Relaxed structures: Fm-3m NiO(100) on I4/mcm SrS2(112)

3 cells of NiO(100) on 1 of SrS2(112), with [01-1] along [11-1]; the film is strained by −1.7% and −2.0% in the plane and +1.2% along its normal. The learned potential PET-MAD placed the film on the substrate, for up to three pairs of terminations. DFT then relaxed up to 6 Å on each side of the interface, with the rest of the substrate held and the rest of the film rigid, and the same atoms of each slab alone.

The interface (54 Ni, 54 O, 28 S and 14 Sr atoms), relaxed in r2SCAN+rVV10:
150
Lattice="5.7617 0 0 0 8.6307 0 0 0 51.2" pbc="T T F"
S 4.644 6.473 6.726
S 3.701 1.102 7.449
S 3.706 3.219 7.449
Sr 0.785 4.351 7.543
Sr 0.781 8.599 7.544
S 3.04 6.478 8.09
S 1.259 2.158 9.622
Sr 3.385 0.006 10.306
Sr 3.382 4.313 10.305
S 0.512 5.419 10.329
S 0.517 7.526 10.329
S 5.45 2.159 11.035
S 3.808 6.473 12.483
Sr 0.14 0 13.179
S 3.021 1.106 13.179
S 3.021 3.209 13.179
Sr 0.14 4.315 13.179
S 2.234 6.473 13.876
S 0.576 2.158 15.342
Sr 2.67 0 16.039
Sr 2.67 4.315 16.039
S 5.551 5.422 16.039
S 5.551 7.524 16.039
S 4.763 2.158 16.735
S 3.106 6.473 18.201
Sr 5.199 0 18.898
S 2.319 1.106 18.898
S 2.319 3.209 18.898
Sr 5.199 4.315 18.898
S 1.531 6.473 19.595
S 5.604 2.152 21.164
Sr 1.967 4.325 21.827
S 4.859 5.407 21.766
S 4.859 7.526 21.767
Sr 1.967 8.608 21.828
S 4.026 2.15 22.582
S 2.524 6.46 23.973
Sr 4.538 0.003 24.755
Sr 4.538 4.287 24.755
S 1.545 1.084 24.873
S 1.544 3.199 24.876
S 0.698 6.458 24.983
Ni 0.667 0.715 27.326
O 4.894 2.134 27.294
Ni 0.667 3.555 27.324
O 4.877 4.966 27.274
Ni 0.646 6.451 27.286
O 4.876 7.935 27.275
Ni 3.43 0.724 27.537
Ni 3.43 3.546 27.535
O 2.067 5.011 27.541
Ni 3.466 6.451 27.46
O 2.066 7.891 27.542
O 2.049 2.135 27.651
O 0.559 0.689 29.511
Ni 4.918 2.134 29.494
O 0.559 3.579 29.511
Ni 2.012 5.017 29.548
Ni 4.915 5.012 29.481
O 0.561 6.449 29.488
O 3.485 6.449 29.525
Ni 2.012 7.882 29.549
Ni 4.915 7.887 29.482
O 3.486 0.691 29.573
Ni 2.008 2.134 29.612
O 3.486 3.577 29.572
Ni 0.565 0.691 31.631
Ni 3.461 0.692 31.643
O 4.896 2.134 31.633
Ni 0.565 3.576 31.631
Ni 3.461 3.575 31.643
O 2.012 5.012 31.64
O 4.894 5.015 31.627
Ni 0.567 6.449 31.621
Ni 3.458 6.449 31.628
O 2.012 7.886 31.64
O 4.894 7.883 31.627
O 2.01 2.134 31.663
O 0.563 0.695 33.734
O 3.444 0.695 33.734
Ni 2.003 2.134 33.734
Ni 4.884 2.134 33.734
O 0.563 3.572 33.734
O 3.444 3.572 33.734
Ni 2.003 5.01 33.734
Ni 4.884 5.01 33.734
O 0.563 6.449 33.734
O 3.444 6.449 33.734
Ni 2.003 7.887 33.734
Ni 4.884 7.887 33.734
Ni 0.558 0.695 35.834
Ni 3.439 0.695 35.834
O 1.998 2.134 35.834
O 4.879 2.134 35.834
Ni 0.558 3.572 35.834
Ni 3.439 3.572 35.834
O 1.998 5.01 35.834
O 4.879 5.01 35.834
Ni 0.558 6.449 35.834
Ni 3.439 6.449 35.834
O 1.998 7.887 35.834
O 4.879 7.887 35.834
O 0.553 0.695 37.933
O 3.434 0.695 37.933
Ni 1.993 2.134 37.933
Ni 4.874 2.134 37.933
O 0.553 3.572 37.933
O 3.434 3.572 37.933
Ni 1.993 5.01 37.933
Ni 4.874 5.01 37.933
O 0.553 6.449 37.933
O 3.434 6.449 37.933
Ni 1.993 7.887 37.933
Ni 4.874 7.887 37.933
O 1.992 2.134 40.046
O 4.873 2.134 40.046
O 1.992 5.01 40.046
O 4.873 5.011 40.046
O 1.992 7.887 40.046
O 4.873 7.887 40.046
Ni 0.552 0.695 40.066
Ni 3.433 0.695 40.066
Ni 0.552 3.572 40.066
Ni 3.433 3.572 40.066
Ni 0.552 6.449 40.066
Ni 3.433 6.449 40.066
O 0.55 0.695 42.17
O 3.431 0.695 42.171
Ni 1.991 2.134 42.191
Ni 4.872 2.134 42.191
O 0.55 3.572 42.17
O 3.431 3.572 42.171
Ni 1.991 5.01 42.191
Ni 4.872 5.01 42.191
O 0.55 6.449 42.17
O 3.431 6.449 42.171
Ni 1.991 7.887 42.191
Ni 4.872 7.887 42.191
Ni 0.55 0.695 44.314
Ni 3.431 0.695 44.314
O 1.991 2.134 44.323
O 4.872 2.134 44.323
Ni 0.55 3.572 44.314
Ni 3.431 3.572 44.314
O 1.991 5.011 44.323
O 4.872 5.011 44.323
Ni 0.55 6.449 44.314
Ni 3.431 6.449 44.314
O 1.991 7.887 44.323
O 4.872 7.887 44.323

The strained slab of Fm-3m NiO(100) alone (54 Ni and 54 O atoms), relaxed in r2SCAN+rVV10:
108
Lattice="5.7617 0 0 0 8.6307 0 0 0 30.24" pbc="T T F"
Ni 0.592 0.694 6.723
Ni 3.473 0.694 6.723
O 2.03 2.132 6.709
O 4.91 2.132 6.709
Ni 0.592 3.571 6.723
Ni 3.473 3.571 6.723
O 2.03 5.009 6.709
O 4.91 5.009 6.709
Ni 0.592 6.447 6.723
Ni 3.473 6.447 6.723
O 2.03 7.886 6.709
O 4.91 7.886 6.709
O 0.578 0.693 8.801
O 3.459 0.693 8.801
Ni 2.02 2.132 8.787
Ni 4.901 2.132 8.787
O 0.578 3.57 8.801
O 3.459 3.57 8.801
Ni 2.02 5.009 8.787
Ni 4.901 5.009 8.787
O 0.578 6.447 8.801
O 3.459 6.447 8.801
Ni 2.02 7.886 8.787
Ni 4.901 7.886 8.787
Ni 0.579 0.693 10.905
Ni 3.459 0.693 10.905
O 2.019 2.132 10.911
O 4.9 2.132 10.911
Ni 0.579 3.57 10.905
Ni 3.459 3.57 10.905
O 2.019 5.008 10.911
O 4.9 5.008 10.911
Ni 0.579 6.447 10.905
Ni 3.459 6.447 10.905
O 2.019 7.885 10.911
O 4.9 7.885 10.911
O 0.58 0.693 13.021
O 3.461 0.693 13.021
Ni 2.021 2.131 13.021
Ni 4.902 2.131 13.021
O 0.58 3.57 13.021
O 3.461 3.57 13.021
Ni 2.021 5.008 13.021
Ni 4.902 5.008 13.021
O 0.58 6.447 13.021
O 3.461 6.447 13.021
Ni 2.021 7.885 13.021
Ni 4.902 7.885 13.021
Ni 0.575 0.693 15.12
Ni 3.456 0.693 15.12
O 2.016 2.131 15.12
O 4.896 2.131 15.12
Ni 0.575 3.57 15.12
Ni 3.456 3.57 15.12
O 2.016 5.008 15.12
O 4.896 5.008 15.12
Ni 0.575 6.447 15.12
Ni 3.456 6.447 15.12
O 2.016 7.885 15.12
O 4.896 7.885 15.12
O 0.57 0.693 17.22
O 3.451 0.693 17.22
Ni 2.011 2.131 17.22
Ni 4.891 2.131 17.22
O 0.57 3.57 17.22
O 3.451 3.57 17.22
Ni 2.011 5.008 17.22
Ni 4.891 5.008 17.22
O 0.57 6.447 17.22
O 3.451 6.447 17.22
Ni 2.011 7.885 17.22
Ni 4.891 7.885 17.22
O 2.01 2.131 19.333
O 4.891 2.131 19.332
O 2.01 5.008 19.333
O 4.891 5.008 19.332
O 2.01 7.885 19.333
O 4.891 7.885 19.332
Ni 0.569 0.693 19.353
Ni 3.45 0.693 19.353
Ni 0.569 3.57 19.353
Ni 3.45 3.57 19.353
Ni 0.569 6.447 19.353
Ni 3.45 6.447 19.353
O 0.568 0.693 21.457
O 3.449 0.693 21.458
Ni 2.008 2.131 21.478
Ni 4.889 2.131 21.478
O 0.568 3.57 21.457
O 3.449 3.57 21.458
Ni 2.008 5.008 21.478
Ni 4.889 5.008 21.478
O 0.568 6.447 21.457
O 3.449 6.447 21.458
Ni 2.008 7.885 21.478
Ni 4.889 7.885 21.478
Ni 0.568 0.693 23.6
Ni 3.449 0.693 23.601
O 2.008 2.131 23.61
O 4.889 2.131 23.61
Ni 0.568 3.57 23.6
Ni 3.449 3.57 23.601
O 2.008 5.008 23.61
O 4.889 5.008 23.61
Ni 0.568 6.447 23.6
Ni 3.449 6.447 23.601
O 2.008 7.885 23.61
O 4.889 7.885 23.61
